Relaxed structures: F-43m ZnTe(110) on Fm-3m BaO(100)

6 cells of ZnTe(110) on 10 of BaO(100), with [1-10] along [01-2]; the film is strained by +1.4% and −4.5% in the plane and +0.6% along its normal. The learned potential PET-MAD placed the film on the substrate, for up to three pairs of terminations. DFT then relaxed up to 6 Å on each side of the interface, with the rest of the substrate held and the rest of the film rigid, and the same atoms of each slab alone.

The interface (70 Ba, 70 O, 54 Te and 54 Zn atoms), relaxed in r2SCAN+rVV10:
248
Lattice="3.9007 11.702 0 -11.702 3.9007 0 0 0 51.2" pbc="T T F"
Ba -7.802 3.9 6.883
Ba -3.901 3.899 6.883
Ba -0.001 3.899 6.883
Ba -7.802 7.8 6.883
Ba -3.901 7.8 6.883
Ba -0.001 7.8 6.883
Ba -7.802 11.701 6.883
Ba -3.901 11.701 6.883
Ba -0.001 11.701 6.883
Ba 3.9 11.701 6.883
O -1.955 1.942 7.021
O -9.757 5.843 7.021
O -5.856 5.843 7.021
O -1.955 5.843 7.021
O 1.946 5.843 7.021
O -5.856 9.743 7.021
O -1.955 9.743 7.021
O 1.946 9.743 7.021
O -5.856 13.644 7.021
O -1.955 13.644 7.021
O -0.007 0.004 9.555
Ba -5.848 1.954 9.613
Ba -1.947 1.954 9.613
O -7.809 3.905 9.555
O -3.908 3.905 9.555
O -0.007 3.905 9.555
Ba -9.749 5.855 9.613
Ba -5.848 5.855 9.613
Ba -1.947 5.855 9.613
O -7.809 7.806 9.555
O -3.908 7.806 9.555
O -0.007 7.806 9.555
Ba -9.749 9.755 9.613
Ba -5.848 9.755 9.613
Ba -1.947 9.755 9.613
Ba 1.953 9.755 9.613
O -7.809 11.706 9.555
O -3.908 11.706 9.555
O -0.007 11.706 9.555
Ba -5.848 13.656 9.613
Ba 0 0 12.393
O -5.851 1.95 12.393
O -1.95 1.95 12.393
Ba -7.801 3.901 12.393
Ba -3.901 3.901 12.393
Ba 0 3.901 12.393
O -9.752 5.851 12.393
O -5.851 5.851 12.393
O -1.95 5.851 12.393
O 1.95 5.851 12.393
Ba -7.801 7.801 12.393
Ba -3.901 7.801 12.393
Ba 0 7.801 12.393
O -5.851 9.752 12.393
O -1.95 9.752 12.393
O 1.95 9.752 12.393
Ba -7.801 11.702 12.393
Ba -3.901 11.702 12.393
Ba 0 11.702 12.393
O -5.851 13.652 12.393
O 0 0 15.151
Ba -5.851 1.95 15.151
Ba -1.95 1.95 15.151
O -7.801 3.901 15.151
O -3.901 3.901 15.151
O 0 3.901 15.151
Ba -9.752 5.851 15.151
Ba -5.851 5.851 15.151
Ba -1.95 5.851 15.151
Ba 1.95 5.851 15.151
O -7.801 7.801 15.151
O -3.901 7.801 15.151
O 0 7.801 15.151
Ba -5.851 9.752 15.151
Ba -1.95 9.752 15.151
Ba 1.95 9.752 15.151
O -7.801 11.702 15.151
O -3.901 11.702 15.151
O 0 11.702 15.151
Ba -5.851 13.652 15.151
Ba 0 0 17.909
O -5.851 1.95 17.909
O -1.95 1.95 17.909
Ba -7.801 3.901 17.909
Ba -3.901 3.901 17.909
Ba 0 3.901 17.909
O -9.752 5.851 17.909
O -5.851 5.851 17.909
O -1.95 5.851 17.909
O 1.95 5.851 17.909
Ba -7.801 7.801 17.909
Ba -3.901 7.801 17.909
Ba 0 7.801 17.909
O -5.851 9.752 17.909
O -1.95 9.752 17.909
O 1.95 9.752 17.909
Ba -7.801 11.702 17.909
Ba -3.901 11.702 17.909
Ba 0 11.702 17.909
O -5.851 13.652 17.909
Ba -5.85 13.657 20.608
Ba -5.862 1.958 20.701
Ba -1.967 1.981 20.667
Ba -5.852 5.844 20.689
Ba 1.928 5.829 20.665
Ba -9.743 5.853 20.703
Ba -1.936 5.867 20.703
O -7.795 7.803 20.743
O -3.912 7.791 20.749
Ba -5.842 9.737 20.684
Ba 1.921 9.749 20.671
Ba -1.949 9.758 20.686
O -7.746 11.752 20.727
O -7.76 15.563 20.728
O -7.861 3.842 20.808
O -3.893 3.911 20.756
O 0.005 3.9 20.756
O -0.005 7.812 20.763
O -0.007 11.714 20.755
O -3.971 11.751 20.778
O -1.939 1.955 23.24
O -9.699 5.836 23.244
O -5.891 5.801 23.25
O -1.951 9.742 23.225
O -9.719 9.792 23.204
O 1.942 9.811 23.203
O -1.995 13.607 23.219
O -1.916 5.847 23.27
O -5.862 9.755 23.259
Ba -0.132 0.077 23.384
Ba -3.873 3.932 23.441
Ba -7.796 7.781 23.44
Ba -3.896 7.819 23.437
Ba -7.852 11.608 23.376
Ba -0.031 11.719 23.442
Ba -7.742 3.944 23.533
Ba 0.019 3.913 23.485
Ba 0.023 7.823 23.478
Ba -3.862 11.657 23.508
O -5.791 13.572 24.274
Zn -6.339 13.734 26.03
Te -5.21 2.444 26.663
Te -9.724 8.384 26.695
Te -2.551 10.2 26.675
Te -8.539 12.338 26.713
Te -11.059 4.472 26.757
Te -3.856 6.29 26.758
Zn -9.171 6.008 27.417
Zn -7.853 9.997 27.391
Zn -3.315 3.908 27.519
Zn -1.985 7.85 27.484
Zn -0.73 11.795 27.465
Te -4.877 13.19 28.709
Zn -6.561 2.796 28.936
Zn -3.854 10.821 28.913
Zn -0.553 0.861 29.015
Zn 0.723 4.836 28.977
Te -7.315 5.323 29.041
Zn -5.181 6.805 28.969
Zn 2.06 8.786 29.019
Te -6.001 9.281 29.017
Te -1.422 3.349 29.111
Te -0.116 7.303 29.112
Te 1.113 11.215 29.118
Zn -6.041 13.579 31.049
Te -5.112 2.445 31.14
Te -2.51 10.252 31.141
Zn -2.926 3.874 31.211
Te -10.889 4.328 31.2
Zn -8.754 5.81 31.195
Te -3.777 6.338 31.162
Zn -1.622 7.801 31.218
Te -9.602 8.273 31.172
Zn -7.437 9.726 31.183
Zn -0.351 11.695 31.247
Te -8.274 12.193 31.19
Zn -0.623 0.946 33.34
Zn -6.474 2.896 33.34
Te -1.487 3.402 33.34
Zn 0.678 4.847 33.34
Te -7.338 5.352 33.34
Zn -5.173 6.797 33.34
Te -0.186 7.303 33.34
Zn 1.978 8.747 33.34
Te -6.037 9.253 33.34
Zn -3.873 10.698 33.34
Te 1.114 11.203 33.34
Te -4.737 13.154 33.34
Te -5.062 2.427 35.505
Zn -2.898 3.872 35.505
Te -10.913 4.377 35.505
Zn -8.749 5.822 35.505
Te -3.762 6.327 35.505
Zn -1.598 7.772 35.505
Te -9.613 8.278 35.505
Zn -7.449 9.723 35.505
Te -2.462 10.228 35.505
Zn -0.298 11.673 35.505
Te -8.313 12.178 35.505
Zn -6.149 13.623 35.505
Zn -0.623 0.946 37.669
Zn -6.474 2.896 37.669
Te -1.487 3.402 37.669
Zn 0.678 4.847 37.669
Te -7.338 5.352 37.669
Zn -5.173 6.797 37.669
Te -0.186 7.303 37.669
Zn 1.978 8.747 37.669
Te -6.037 9.253 37.669
Zn -3.873 10.698 37.669
Te 1.114 11.203 37.669
Te -4.737 13.154 37.669
Zn -2.913 3.88 39.801
Zn -8.764 5.83 39.801
Zn -1.613 7.781 39.801
Zn -7.464 9.731 39.801
Zn -0.313 11.681 39.801
Zn -6.164 13.632 39.801
Te -5.086 2.438 39.857
Te -10.937 4.388 39.857
Te -3.786 6.339 39.857
Te -9.637 8.289 39.857
Te -2.486 10.239 39.857
Te -8.337 12.19 39.857
Te -1.48 3.41 41.956
Te -7.331 5.36 41.956
Te -0.179 7.31 41.956
Te -6.03 9.261 41.956
Te 1.121 11.211 41.956
Te -4.73 13.161 41.956
Zn -0.6 0.949 42.089
Zn -6.451 2.899 42.089
Zn 0.7 4.85 42.089
Zn -5.151 6.8 42.089
Zn 2 8.75 42.089
Zn -3.851 10.701 42.089
Zn -3.359 4.034 43.593
Zn -9.21 5.984 43.593
Zn -2.059 7.935 43.593
Zn -7.91 9.885 43.593
Zn -0.758 11.835 43.593
Zn -6.609 13.786 43.593
Te -5.228 2.492 44.367
Te -11.079 4.442 44.367
Te -3.928 6.393 44.367
Te -9.779 8.343 44.367
Te -2.628 10.293 44.367
Te -8.479 12.243 44.367

The strained slab of F-43m ZnTe(110) alone (54 Te and 54 Zn atoms), relaxed in r2SCAN+rVV10:
108
Lattice="3.9007 11.702 0 -11.702 3.9007 0 0 0 32" pbc="T T F"
Te -5.238 2.486 7.14
Te -11.089 4.435 7.139
Te -3.938 6.387 7.14
Te -9.788 8.338 7.14
Te -2.639 10.288 7.14
Te -8.488 12.238 7.142
Zn -3.369 4.028 7.911
Zn -9.22 5.978 7.912
Zn -2.068 7.928 7.912
Zn -7.919 9.879 7.913
Zn -0.768 11.829 7.912
Zn -6.62 13.78 7.915
Zn -0.613 0.943 9.416
Zn -6.463 2.894 9.418
Zn 0.687 4.844 9.418
Zn -5.164 6.794 9.417
Zn 1.987 8.745 9.418
Zn -3.865 10.694 9.418
Te -1.494 3.403 9.55
Te -7.344 5.355 9.55
Te -0.193 7.305 9.55
Te -6.044 9.254 9.551
Te 1.108 11.206 9.55
Te -4.743 13.156 9.551
Te -5.098 2.432 11.652
Zn -2.927 3.874 11.701
Te -10.951 4.383 11.651
Zn -8.779 5.824 11.701
Te -3.799 6.333 11.652
Zn -1.627 7.775 11.701
Te -9.651 8.283 11.651
Zn -7.478 9.725 11.701
Te -2.499 10.233 11.651
Zn -0.327 11.676 11.701
Te -8.349 12.184 11.652
Zn -6.178 13.627 11.702
Zn -0.639 0.942 13.834
Zn -6.491 2.892 13.834
Te -1.503 3.397 13.834
Zn 0.661 4.842 13.834
Te -7.354 5.348 13.834
Zn -5.19 6.793 13.834
Te -0.203 7.298 13.834
Zn 1.961 8.743 13.834
Te -6.054 9.248 13.834
Zn -3.89 10.693 13.834
Te 1.097 11.199 13.834
Te -4.754 13.149 13.834
Te -5.079 2.422 15.999
Zn -2.915 3.867 15.999
Te -10.93 4.373 15.999
Zn -8.766 5.817 15.999
Te -3.779 6.323 15.999
Zn -1.615 7.768 15.999
Te -9.63 8.273 15.999
Zn -7.466 9.718 15.999
Te -2.478 10.224 15.999
Zn -0.314 11.668 15.999
Te -8.329 12.174 15.999
Zn -6.165 13.619 15.999
Zn -0.639 0.942 18.164
Zn -6.491 2.892 18.164
Te -1.503 3.397 18.164
Zn 0.661 4.842 18.164
Te -7.354 5.348 18.164
Zn -5.19 6.793 18.164
Te -0.203 7.298 18.164
Zn 1.961 8.743 18.164
Te -6.054 9.248 18.164
Zn -3.89 10.693 18.164
Te 1.097 11.199 18.164
Te -4.754 13.149 18.164
Zn -2.93 3.876 20.296
Zn -8.781 5.826 20.296
Zn -1.63 7.776 20.296
Zn -7.481 9.726 20.296
Zn -0.33 11.677 20.296
Zn -6.181 13.627 20.296
Te -5.103 2.433 20.352
Te -10.954 4.384 20.352
Te -3.803 6.334 20.352
Te -9.654 8.284 20.352
Te -2.503 10.235 20.352
Te -8.354 12.185 20.352
Te -1.496 3.405 22.45
Te -7.347 5.356 22.45
Te -0.196 7.306 22.45
Te -6.047 9.256 22.45
Te 1.104 11.207 22.45
Te -4.747 13.157 22.45
Zn -0.617 0.945 22.583
Zn -6.468 2.895 22.583
Zn 0.683 4.845 22.583
Zn -5.168 6.796 22.583
Zn 1.984 8.746 22.583
Zn -3.867 10.696 22.583
Zn -3.376 4.03 24.087
Zn -9.227 5.98 24.087
Zn -2.075 7.93 24.087
Zn -7.926 9.881 24.087
Zn -0.775 11.831 24.087
Zn -6.626 13.781 24.087
Te -5.245 2.487 24.861
Te -11.096 4.438 24.861
Te -3.945 6.388 24.861
Te -9.796 8.338 24.861
Te -2.645 10.289 24.861
Te -8.496 12.239 24.861
